Relaxed structures: MoS2 on BiTeBr

In the stack, the two sheets are strained by up to about 3% to share a cell.

The stack (Bi4Br4Mo7S14Te4), relaxed in r2SCAN+rVV10:
33
Lattice="8.4796 0 0 -4.2398 7.3435 0 0 0 24.0687" pbc="T T F"
Te 2.12 1.223 6.981
Te 6.361 1.224 6.981
Te 0 4.896 6.981
Te 4.238 4.897 6.981
Bi -0.001 0.001 8.747
Bi -2.118 3.67 8.751
Bi 2.12 3.674 8.752
Bi -0.001 7.343 8.751
Br 4.241 2.45 10.607
Br -0.008 2.453 10.599
Br -2.11 6.12 10.589
Br 2.117 6.112 10.602
S 3.942 0.864 13.964
S 0.921 1.914 13.973
S 6.368 2.969 13.961
S 3.337 4.017 13.963
S 0.306 5.064 13.959
S -2.724 6.115 13.98
S 2.737 7.17 13.97
Mo 0.31 0.171 15.521
Mo 5.761 1.22 15.51
Mo 2.735 2.268 15.513
Mo -0.295 3.317 15.51
Mo 5.155 4.365 15.514
Mo 2.126 5.416 15.508
Mo -0.901 6.463 15.514
S 3.945 0.87 17.058
S 0.917 1.921 17.063
S 6.368 2.967 17.057
S 3.338 4.018 17.057
S 0.311 5.064 17.057
S -2.717 6.113 17.063
S 2.729 7.163 17.059
